Relaxed structures from a DFT study of these cases:
- MoOCl4 adsorbed on a full inhibitor layer of ethanol (bound by EtOH + OH* → C2H5O* + H2O; 3.4 per nm²) on amorphous SiO2 with 4.1 OH per nm²
- the reaction [C2H5O]* + MoOCl4 → Cl* + [C2H5O]MoOCl3 at a full inhibitor layer of ethanol (bound by EtOH + OH* → C2H5O* + H2O; 3.4 per nm²) on amorphous SiO2 with 4.1 OH per nm²
- the reaction O-H* + MoOCl4 → O-MoOCl3* + HCl at a full inhibitor layer of ethanol (bound by EtOH + OH* → C2H5O* + H2O; 3.4 per nm²) on amorphous SiO2 with 4.1 OH per nm²
- MoOCl4 adsorbed on a full inhibitor layer of ethanol (bound by EtOH + OH* → C2H5O* + H2O; 3.4 per nm²), less one molecule per cell, on amorphous SiO2 with 4.1 OH per nm²
- the reaction O-H* + MoOCl4 → O-MoOCl3* + HCl at a full inhibitor layer of ethanol (bound by EtOH + OH* → C2H5O* + H2O; 3.4 per nm²), less one molecule per cell, on amorphous SiO2 with 4.1 OH per nm²
- the reaction [C2H5O]* + MoOCl4 → Cl* + [C2H5O]MoOCl3 at a full inhibitor layer of ethanol (bound by EtOH + OH* → C2H5O* + H2O; 3.4 per nm²), less one molecule per cell, on amorphous SiO2 with 4.1 OH per nm²

They can include metastable forms and reference structures, such as a clean host or a free molecule. Learned potentials proposed many of the starting structures, and made any amorphous part.

A slab (C8H28O60Si29), relaxed in r2SCAN+rVV10 with the first 34 atoms held:
125
Lattice="12.0481 0 0 -0.1842 12.0409 0 0 0 25" pbc="T T F"
H 6.495 8.504 6
H 1.397 2.37 6.221
H 5.891 4.253 6.189
H 11.44 11.547 6.235
O 0.269 11.591 6.618
O 0.771 2.226 6.933
O 8.161 3.645 7.092
H 10.633 4.226 7.212
Si 6.606 3.958 7.436
Si 6.571 8.685 7.449
Si 0.771 0.764 7.654
O 7.192 10.182 7.744
H 2.94 4.14 7.884
Si 9.444 3.98 8.027
O 5.941 2.668 8.148
O 7.549 7.546 8.092
O 5.076 8.57 8.086
O 2.237 0.405 8.21
O 6.488 5.182 8.481
O 9.145 0.083 8.704
O 11.695 0.874 8.784
O 9.067 5.368 8.81
O 3.884 10.753 8.875
O 9.703 2.679 8.951
Si 7.654 6.183 8.968
Si 7.948 10.878 9.001
Si 3.326 0.06 9.347
Si 10.2 1.178 9.301
Si 4.285 9.267 9.312
O 8.806 9.659 9.647
O 2.968 8.441 9.835
O 6.863 11.426 10.101
O 5.329 9.28 10.562
O 2.308 11.819 10.685
Si 3.015 4.293 9.329
O 3.019 5.888 9.47
O 4.468 1.163 9.658
Si 5.362 2.512 9.661
O 4.38 3.742 9.991
O 1.801 3.588 10.142
O 7.304 6.459 10.515
Si 2.854 7.024 10.573
O 6.538 2.618 10.774
O 10.349 1.102 10.903
Si 9.189 9.474 11.218
O 1.4 6.795 11.266
O 10.671 10.01 11.497
O 11.73 3.289 11.558
O 4.125 7.04 11.594
Si 1.298 3.313 11.658
O 9.015 7.957 11.73
Si 7.105 11.489 11.717
O 9.035 3.178 11.75
Si 10.446 2.372 11.917
Si 4.979 8.402 11.923
Si 7.598 2.447 11.988
Si 7.677 7.071 11.954
Si 1.99 0.284 12.13
O 7.942 0.871 12.065
O 8.162 10.349 12.091
O 1.95 1.922 12.221
O 0.306 11.814 12.346
O 6.412 7.941 12.517
O 1.72 4.581 12.623
Si 1.175 6.122 12.726
Si 11.382 10.626 12.809
O 5.868 11.309 12.75
O 4.005 9.255 12.89
O 7.993 5.909 13.015
O 11.72 6.096 13.347
O 2.72 11.604 13.261
O 10.729 1.839 13.404
O 0.193 9.377 13.389
O 7.049 2.84 13.457
O 1.926 7.198 13.705
O 10.328 11.287 13.861
Si 3.361 10.284 13.965
H 5.728 5.792 14.215
Si 1.12 8.476 14.36
Si 5.923 11.376 14.398
Si 10.226 0.743 14.485
Si 8.543 5.636 14.508
O 9.235 4.167 14.596
O 8.706 1.124 14.85
Si 7.319 1.99 14.845
O 6.163 0.855 14.91
H 0.694 3.827 14.872
Si 11.281 6.456 14.895
O 9.69 6.731 14.914
O 2.27 9.484 14.885
O 7.157 10.48 14.928
O 4.523 10.776 14.952
H 10.016 4.136 15.169
H 6.113 8.088 15.165
H 1.022 1.175 15.343
C 5.917 5.943 15.281
O 0.083 7.764 15.399
H 4.476 7.509 15.504
H 0.341 11.523 15.493
O 7.309 5.681 15.561
H 2.211 5.628 15.736
C 5.537 7.339 15.711
H 5.351 5.189 15.832
C 0.406 0.481 15.931
O 11.084 0.883 15.852
C 0.561 4.233 15.88
O 11.518 5.173 15.862
H 9.534 9.919 16
H 7.337 3.838 16.1
O 7.109 2.899 16.151
H 8.465 8.528 16.203
C 7.473 10.435 16.333
C 1.842 4.843 16.398
H 0.228 3.418 16.524
H 2.612 4.07 16.462
C 8.668 9.542 16.546
H 7.681 11.451 16.686
H 5.704 7.477 16.78
H 6.602 10.056 16.879
H 1.887 0.146 17.442
C 0.844 0.462 17.374
H 1.692 5.267 17.392
H 8.915 9.504 17.609
H 0.751 1.451 17.825
H 0.046 11.806 17.946

A slab (C8Cl4H28MoO61Si29), relaxed in r2SCAN+rVV10 with the first 34 atoms held:
131
Lattice="12.0481 0 0 -0.1842 12.0409 0 0 0 27.5" pbc="T T F"
H 6.495 8.504 6
H 1.397 2.37 6.221
H 5.891 4.253 6.189
H 11.44 11.547 6.235
O 0.269 11.591 6.618
O 0.771 2.226 6.933
O 8.161 3.645 7.092
H 10.633 4.226 7.212
Si 6.606 3.958 7.436
Si 6.571 8.685 7.449
Si 0.771 0.764 7.654
O 7.192 10.182 7.743
H 2.94 4.14 7.884
Si 9.444 3.98 8.027
O 5.941 2.668 8.148
O 7.549 7.546 8.092
O 5.076 8.57 8.086
O 2.237 0.405 8.21
O 6.488 5.182 8.481
O 9.145 0.083 8.704
O 11.695 0.874 8.784
O 9.067 5.368 8.81
O 3.884 10.753 8.875
O 9.703 2.679 8.951
Si 7.654 6.183 8.968
Si 7.948 10.878 9
Si 3.326 0.06 9.347
Si 10.2 1.178 9.301
Si 4.285 9.267 9.312
O 8.806 9.659 9.647
O 2.968 8.441 9.835
O 6.863 11.426 10.101
O 5.329 9.28 10.562
O 2.308 11.819 10.685
Si 3.005 4.298 9.332
O 2.998 5.891 9.482
O 4.469 1.164 9.66
Si 5.358 2.517 9.661
O 4.374 3.745 9.988
O 1.793 3.594 10.152
O 7.313 6.451 10.521
Si 2.846 7.029 10.587
O 6.533 2.628 10.784
O 10.332 1.094 10.903
Si 9.202 9.469 11.212
O 1.402 6.812 11.3
O 10.692 10.002 11.458
O 11.725 3.269 11.566
O 4.13 7.039 11.592
Si 1.294 3.317 11.67
O 9.016 7.957 11.731
Si 7.111 11.474 11.712
O 9.034 3.168 11.794
Si 10.447 2.351 11.928
Si 4.977 8.404 11.922
Si 7.593 2.439 11.992
Si 7.675 7.072 11.964
Si 2.003 0.298 12.13
O 7.927 0.863 12.074
O 8.193 10.362 12.087
O 1.969 1.934 12.223
O 0.309 11.845 12.324
O 6.413 7.956 12.512
O 1.684 4.587 12.639
O 5.873 11.273 12.737
Si 1.15 6.13 12.755
Si 11.428 10.61 12.757
O 3.983 9.257 12.872
O 7.988 5.923 13.045
O 11.679 6.125 13.346
O 0.301 9.384 13.271
O 2.731 11.619 13.265
O 10.736 1.802 13.409
O 7.043 2.788 13.484
O 1.905 7.175 13.762
O 10.372 11.23 13.836
Si 3.354 10.282 13.961
H 4.846 6.745 14.301
Si 1.131 8.502 14.348
Si 5.945 11.269 14.384
Si 10.291 0.673 14.478
H 11.678 3.794 14.645
Si 8.438 5.84 14.602
Si 7.362 1.866 14.792
O 8.997 4.322 14.828
O 6.208 0.755 14.907
O 8.767 1.08 14.855
Si 11.256 6.555 14.884
O 9.675 6.859 14.902
O 2.268 9.506 14.893
O 7.175 10.358 14.858
O 4.534 10.728 14.951
H 5.917 4.745 15.243
H 2.042 4.273 15.273
O -0.002 7.911 15.348
C 4.855 6.608 15.382
H 1.044 0.19 15.483
H 1.547 2.62 15.64
O 7.259 6.3 15.6
C 11.981 4.016 15.669
H 3.897 6.177 15.678
O 11.139 0.794 15.845
H 9.194 4.134 15.758
C 5.978 5.687 15.794
C 1.384 3.668 15.9
O 11.749 5.42 15.94
H 4.947 7.582 15.865
H 9.434 9.493 15.909
O 7.189 2.768 16.15
H 11.812 10.962 16.061
H 7.045 8.793 16.176
C 7.337 9.844 16.197
C 0.038 12.016 16.178
H 11.337 3.445 16.34
C 8.777 9.983 16.628
H 9.063 11.033 16.721
H 1.669 3.814 16.942
H 5.898 5.463 16.866
H 6.67 10.375 16.886
H 0.889 6.165 17.166
Cl 4.665 2.575 17.544
C 0.636 0.257 17.6
H 8.915 9.505 17.6
H 0.906 1.306 17.725
Cl 1.795 6.68 17.949
H 1.315 11.683 17.862
Mo 6.906 2.843 17.976
Cl 8.918 4.04 18.057
H 11.87 0.024 18.286
O 7.341 1.368 18.585
Cl 6.299 4.098 19.791

A slab (C8Cl3H27MoO61Si29), relaxed in r2SCAN+rVV10 with the first 34 atoms held:
129
Lattice="12.0481 0 0 -0.1842 12.0409 0 0 0 27.5" pbc="T T F"
H 6.495 8.504 6
H 1.397 2.37 6.221
H 5.891 4.253 6.189
H 11.44 11.547 6.235
O 0.269 11.591 6.618
O 0.771 2.226 6.933
O 8.161 3.645 7.092
H 10.633 4.226 7.212
Si 6.606 3.958 7.436
Si 6.571 8.685 7.449
Si 0.771 0.764 7.654
O 7.192 10.182 7.743
H 2.94 4.14 7.884
Si 9.444 3.98 8.027
O 5.941 2.668 8.148
O 7.549 7.546 8.092
O 5.076 8.57 8.086
O 2.237 0.405 8.21
O 6.488 5.182 8.481
O 9.145 0.083 8.704
O 11.695 0.874 8.784
O 9.067 5.368 8.81
O 3.884 10.753 8.875
O 9.703 2.679 8.951
Si 7.654 6.183 8.968
Si 7.948 10.878 9
Si 3.326 0.06 9.347
Si 10.2 1.178 9.301
Si 4.285 9.267 9.312
O 8.806 9.659 9.647
O 2.968 8.441 9.835
O 6.863 11.426 10.101
O 5.329 9.28 10.562
O 2.308 11.819 10.685
Si 3.006 4.296 9.332
O 2.997 5.89 9.481
O 4.469 1.165 9.661
Si 5.358 2.517 9.661
O 4.377 3.746 9.989
O 1.797 3.586 10.15
O 7.308 6.452 10.52
Si 2.844 7.028 10.586
O 6.534 2.628 10.785
O 10.335 1.096 10.903
Si 9.201 9.469 11.212
O 1.402 6.805 11.301
O 10.691 9.998 11.466
O 11.729 3.272 11.568
O 4.128 7.039 11.591
Si 1.298 3.314 11.669
O 9.013 7.956 11.727
Si 7.112 11.476 11.712
O 9.036 3.17 11.791
Si 10.45 2.355 11.928
Si 4.976 8.403 11.92
Si 7.595 2.441 11.992
Si 7.671 7.073 11.961
Si 2.003 0.292 12.132
O 7.929 0.865 12.075
O 8.192 10.362 12.087
O 1.965 1.927 12.225
O 0.314 11.827 12.335
O 6.411 7.957 12.513
O 1.702 4.581 12.636
O 5.875 11.277 12.739
Si 1.163 6.123 12.759
Si 11.423 10.601 12.77
O 3.986 9.257 12.873
O 7.982 5.926 13.043
O 0.275 9.367 13.3
O 2.736 11.617 13.266
O 10.735 1.804 13.407
O 11.706 6.109 13.372
O 7.048 2.793 13.485
O 1.928 7.177 13.75
O 10.368 11.234 13.843
Si 3.357 10.28 13.962
H 4.815 6.774 14.359
Si 1.135 8.485 14.354
Si 5.944 11.278 14.386
Si 10.287 0.68 14.479
Si 8.451 5.876 14.596
H 11.846 3.759 14.658
Si 7.362 1.874 14.794
O 8.984 4.352 14.834
O 6.205 0.764 14.908
O 8.765 1.086 14.861
Si 11.257 6.533 14.908
O 9.685 6.904 14.868
O 2.271 9.5 14.892
O 7.177 10.372 14.865
O 4.536 10.729 14.953
H 5.951 4.787 15.243
H 1.064 0.383 15.398
H 2.064 4.587 15.381
C 4.866 6.634 15.439
O 0.046 7.865 15.381
O 7.274 6.36 15.59
C 0.001 4.028 15.698
H 9.286 4.198 15.74
H 1.82 2.898 15.823
C 6.014 5.723 15.807
H 3.923 6.188 15.763
O 11.129 0.802 15.85
H 4.968 7.609 15.918
H 9.409 9.416 15.876
C 1.475 3.918 16.012
O 11.573 5.356 15.959
H -0.077 11.051 15.987
C 0.292 0.082 16.118
O 7.189 2.776 16.153
H 6.991 8.857 16.235
C 7.345 9.889 16.214
H 11.471 3.351 16.33
C 8.801 9.953 16.604
H 9.15 10.986 16.672
H 5.963 5.481 16.878
H 6.731 10.481 16.903
H 1.67 4.164 17.057
C 0.738 0.371 17.529
Cl 4.633 2.634 17.486
H 8.938 9.483 17.579
H 0.928 1.436 17.667
H 1.473 11.866 17.747
Mo 6.87 2.915 17.965
Cl 8.854 4.132 18.079
H 12.019 0.062 18.24
O 7.29 1.458 18.625
Cl 6.187 4.194 19.747

A slab (C8H28O60Si29), relaxed in r2SCAN+rVV10 with the first 34 atoms held:
125
Lattice="12.0481 0 0 -0.1842 12.0409 0 0 0 25" pbc="T T F"
H 6.495 8.504 6
H 1.397 2.37 6.221
H 5.891 4.253 6.189
H 11.44 11.547 6.235
O 0.269 11.591 6.618
O 0.771 2.226 6.933
O 8.161 3.645 7.092
H 10.633 4.226 7.212
Si 6.606 3.958 7.436
Si 6.571 8.685 7.449
Si 0.771 0.764 7.654
O 7.192 10.182 7.744
H 2.94 4.14 7.884
Si 9.444 3.98 8.027
O 5.941 2.668 8.148
O 7.549 7.546 8.092
O 5.076 8.57 8.086
O 2.237 0.405 8.21
O 6.488 5.182 8.481
O 9.145 0.083 8.704
O 11.695 0.874 8.784
O 9.067 5.368 8.81
O 3.884 10.753 8.875
O 9.703 2.679 8.951
Si 7.654 6.183 8.968
Si 7.948 10.878 9.001
Si 3.326 0.06 9.347
Si 10.2 1.178 9.301
Si 4.285 9.267 9.312
O 8.806 9.659 9.647
O 2.968 8.441 9.835
O 6.863 11.426 10.101
O 5.329 9.28 10.562
O 2.308 11.819 10.685
Si 3.016 4.293 9.328
O 3.018 5.89 9.456
O 4.467 1.164 9.658
Si 5.361 2.513 9.66
O 4.382 3.745 9.99
O 1.805 3.595 10.15
O 7.304 6.457 10.515
Si 2.854 7.02 10.565
O 6.537 2.62 10.774
O 10.347 1.098 10.903
Si 9.182 9.481 11.223
O 1.403 6.794 11.26
O 11.726 3.289 11.538
O 10.659 10.021 11.521
O 4.131 7.028 11.58
O 9.034 3.177 11.743
Si 1.292 3.311 11.662
O 9.012 7.961 11.735
Si 7.092 11.492 11.719
Si 10.447 2.373 11.91
Si 4.977 8.392 11.912
Si 7.599 2.448 11.985
Si 7.679 7.067 11.951
Si 1.996 0.281 12.137
O 7.938 0.871 12.063
O 8.141 10.341 12.098
O 1.946 1.918 12.216
O 0.317 11.799 12.369
O 6.411 7.937 12.512
O 1.692 4.581 12.634
Si 1.164 6.127 12.72
O 5.852 11.321 12.748
Si 11.377 10.626 12.836
O 4.003 9.237 12.883
O 8.003 5.908 13.014
O 11.702 6.142 13.324
O 2.744 11.602 13.257
O 10.742 1.848 13.395
O 0.172 9.365 13.417
O 7.058 2.853 13.456
O 1.927 7.188 13.707
O 10.318 11.291 13.883
Si 3.372 10.275 13.957
Si 1.129 8.47 14.366
Si 5.933 11.385 14.406
Si 10.242 0.765 14.48
Si 8.556 5.62 14.503
H 5.78 6.625 14.515
O 9.253 4.156 14.586
H 5.638 4.866 14.637
H 8.023 8.802 14.554
O 8.709 1.128 14.829
Si 7.326 1.989 14.838
O 6.155 0.87 14.886
Si 11.284 6.462 14.886
O 9.691 6.722 14.93
O 2.281 9.479 14.879
O 4.553 10.729 14.945
O 7.201 10.613 15.017
H 10.079 4.117 15.095
C 5.916 5.773 15.183
H 6.396 8.715 15.258
C 7.363 9.228 15.315
H 1.514 4.862 15.364
O 0.107 7.744 15.418
O 7.314 5.683 15.549
O 11.174 0.991 15.783
O 11.541 5.149 15.81
O 7.113 2.894 16.149
H 0.652 3.491 16.063
H 7.382 3.822 16.12
C 0.779 4.574 16.124
H 4.039 6.017 16.168
H 11.212 10.324 16.246
C 5.094 5.931 16.436
C 7.963 9.08 16.692
H 8.926 9.59 16.741
H 0.624 11.194 16.747
H 8.118 8.024 16.919
C 11.036 0.273 17.015
H 5.385 6.832 16.978
C 11.623 11.012 16.987
H 5.219 5.068 17.092
H 9.975 0.099 17.227
H 7.303 9.513 17.446
C 1.222 5.007 17.5
H 1.349 6.089 17.545
H 11.424 0.93 17.796
H 2.173 4.534 17.752
H 11.573 10.523 17.962
H 0.481 4.714 18.245

A slab (C8Cl4H28MoO61Si29), relaxed in r2SCAN+rVV10 with the first 34 atoms held:
131
Lattice="12.0481 0 0 -0.1842 12.0409 0 0 0 27.5" pbc="T T F"
H 6.495 8.504 6
H 1.397 2.37 6.221
H 5.891 4.253 6.189
H 11.44 11.547 6.235
O 0.269 11.591 6.618
O 0.771 2.226 6.933
O 8.161 3.645 7.092
H 10.633 4.226 7.212
Si 6.606 3.958 7.436
Si 6.571 8.685 7.449
Si 0.771 0.764 7.654
O 7.192 10.182 7.743
H 2.94 4.14 7.884
Si 9.444 3.98 8.027
O 5.941 2.668 8.148
O 7.549 7.546 8.092
O 5.076 8.57 8.086
O 2.237 0.405 8.21
O 6.488 5.182 8.481
O 9.145 0.083 8.704
O 11.695 0.874 8.784
O 9.067 5.368 8.81
O 3.884 10.753 8.875
O 9.703 2.679 8.951
Si 7.654 6.183 8.968
Si 7.948 10.878 9
Si 3.326 0.06 9.347
Si 10.2 1.178 9.301
Si 4.285 9.267 9.312
O 8.806 9.659 9.647
O 2.968 8.441 9.835
O 6.863 11.426 10.101
O 5.329 9.28 10.562
O 2.308 11.819 10.685
Si 3.012 4.297 9.33
O 3.009 5.894 9.46
O 4.467 1.165 9.658
Si 5.358 2.515 9.659
O 4.38 3.747 9.988
O 1.804 3.603 10.16
O 7.31 6.454 10.516
Si 2.85 7.022 10.572
O 6.54 2.623 10.766
O 10.344 1.097 10.904
Si 9.192 9.479 11.218
O 1.405 6.8 11.278
O 10.674 10.02 11.497
O 11.732 3.282 11.551
O 4.132 7.028 11.58
O 9.039 3.177 11.743
Si 1.299 3.319 11.675
O 9.015 7.963 11.735
Si 7.099 11.49 11.717
Si 10.449 2.373 11.911
Si 4.976 8.392 11.913
Si 7.599 2.454 11.979
Si 7.684 7.064 11.953
Si 2.009 0.289 12.14
O 7.93 0.875 12.072
O 8.162 10.351 12.095
O 1.964 1.927 12.22
O 0.321 11.823 12.367
O 6.412 7.934 12.506
O 1.686 4.589 12.649
Si 1.158 6.137 12.741
O 5.865 11.295 12.747
Si 11.393 10.631 12.808
O 4.002 9.237 12.883
O 8.002 5.907 13.018
O 11.693 6.161 13.335
O 2.759 11.608 13.257
O 10.734 1.835 13.399
O 7.054 2.871 13.444
O 0.203 9.388 13.385
O 1.921 7.197 13.73
O 10.304 11.283 13.844
Si 3.384 10.279 13.963
H 5.621 5.446 14.339
Si 1.128 8.494 14.368
Si 5.956 11.377 14.404
Si 10.207 0.737 14.452
Si 8.559 5.62 14.508
H 7.258 8.685 14.512
O 9.278 4.169 14.6
O 8.708 1.161 14.834
Si 7.307 2.005 14.823
O 6.15 0.874 14.861
Si 11.269 6.502 14.896
O 9.67 6.749 14.92
O 2.283 9.499 14.882
O 4.582 10.713 14.943
H 5.921 7.064 14.992
O 7.264 10.691 15.015
H 8.787 9.354 15.08
H 10.074 4.136 15.156
C 5.942 5.998 15.228
C 7.708 9.355 15.248
O 0.07 7.807 15.403
H 1.508 4.811 15.507
O 7.303 5.621 15.543
O 11.539 5.217 15.842
Cl 11.343 0.861 16.14
O 7.087 2.909 16.131
H 7.285 3.86 16.07
H 4.038 6.027 16.185
C 0.766 4.722 16.31
C 5.055 5.698 16.409
H 0.614 3.661 16.51
H 5.034 4.629 16.624
C 7.38 8.925 16.659
H 7.749 7.914 16.836
H 6.301 8.94 16.827
H 5.401 6.23 17.297
H 1.395 6.504 17.359
H 7.851 9.595 17.379
H 6.694 0.301 17.613
H 8.457 0.406 17.561
C 1.206 5.448 17.557
H 2.121 4.994 17.941
C 7.593 0.373 18.227
Cl 9.947 3.71 18.348
H 0.44 5.365 18.327
H 7.484 2.517 18.432
H 7.477 11.526 18.856
C 7.509 1.625 19.07
Cl 0.577 2.268 19.117
H 6.634 1.623 19.725
O 8.637 1.772 19.913
Mo 10.449 2.05 19.902
Cl 10.649 11.833 19.989
O 10.669 2.705 21.41

A slab (C6ClH23O59Si29), relaxed in r2SCAN+rVV10 with the first 34 atoms held:
118
Lattice="12.0481 0 0 -0.1842 12.0409 0 0 0 27.5" pbc="T T F"
H 6.495 8.504 6
H 1.397 2.37 6.221
H 5.891 4.253 6.189
H 11.44 11.547 6.235
O 0.269 11.591 6.618
O 0.771 2.226 6.933
O 8.161 3.645 7.092
H 10.633 4.226 7.212
Si 6.606 3.958 7.436
Si 6.571 8.685 7.449
Si 0.771 0.764 7.654
O 7.192 10.182 7.743
H 2.94 4.14 7.884
Si 9.444 3.98 8.027
O 5.941 2.668 8.148
O 7.549 7.546 8.092
O 5.076 8.57 8.086
O 2.237 0.405 8.21
O 6.488 5.182 8.481
O 9.145 0.083 8.704
O 11.695 0.874 8.784
O 9.067 5.368 8.81
O 3.884 10.753 8.875
O 9.703 2.679 8.951
Si 7.654 6.183 8.968
Si 7.948 10.878 9
Si 3.326 0.06 9.347
Si 10.2 1.178 9.301
Si 4.285 9.267 9.312
O 8.806 9.659 9.647
O 2.968 8.441 9.835
O 6.863 11.426 10.101
O 5.329 9.28 10.562
O 2.308 11.819 10.685
Si 3.013 4.295 9.328
O 3.009 5.891 9.457
O 4.466 1.166 9.658
Si 5.359 2.515 9.66
O 4.381 3.747 9.988
O 1.805 3.594 10.153
O 7.311 6.451 10.518
Si 2.851 7.02 10.567
O 6.538 2.623 10.77
O 10.345 1.097 10.903
Si 9.188 9.482 11.221
O 1.403 6.796 11.269
O 11.729 3.285 11.546
O 10.666 10.024 11.514
O 4.131 7.026 11.577
O 9.036 3.178 11.743
Si 1.297 3.313 11.668
O 9.014 7.964 11.734
Si 7.094 11.491 11.718
Si 10.447 2.375 11.907
Si 4.974 8.391 11.911
Si 7.596 2.453 11.984
Si 7.682 7.066 11.954
Si 2.008 0.283 12.141
O 7.93 0.875 12.071
O 8.154 10.35 12.097
O 1.954 1.921 12.22
O 0.325 11.807 12.377
O 6.409 7.934 12.506
O 1.692 4.584 12.639
Si 1.164 6.132 12.731
O 5.855 11.303 12.743
Si 11.388 10.626 12.828
O 3.998 9.234 12.879
O 8.001 5.917 13.027
O 11.701 6.146 13.333
O 2.762 11.606 13.257
O 10.736 1.839 13.395
O 7.055 2.872 13.45
O 0.181 9.37 13.407
O 1.927 7.195 13.716
O 10.315 11.291 13.873
Si 3.384 10.276 13.962
H 5.618 5.359 14.404
Si 1.131 8.48 14.371
Si 5.951 11.382 14.402
Si 10.208 0.751 14.46
Si 8.555 5.632 14.517
O 9.264 4.175 14.604
H 7.194 8.665 14.563
O 8.706 1.163 14.83
Si 7.303 2.006 14.833
O 6.145 0.877 14.856
Si 11.277 6.483 14.892
O 9.683 6.744 14.934
O 2.283 9.492 14.878
O 4.58 10.709 14.942
H 5.869 7.021 14.963
O 7.263 10.686 14.993
H 10.07 4.146 15.146
H 8.737 9.304 15.13
C 5.933 5.97 15.255
C 7.656 9.347 15.281
H 0.84 3.691 15.378
O 0.099 7.766 15.416
O 7.312 5.659 15.564
H 1.575 5.271 15.695
O 11.543 5.183 15.831
C 0.793 4.575 16.019
Cl 11.35 0.935 16.14
O 7.088 2.904 16.143
H 7.311 3.846 16.101
H 4.044 5.947 16.241
C 5.083 5.7 16.47
C 7.291 8.976 16.7
H 5.137 4.65 16.76
H 6.208 9.017 16.842
H 7.636 7.964 16.92
H 5.403 6.317 17.31
H 7.756 9.666 17.404
C 0.969 4.212 17.471
H 1.93 3.714 17.614
H 0.177 3.534 17.789
H 0.94 5.104 18.097
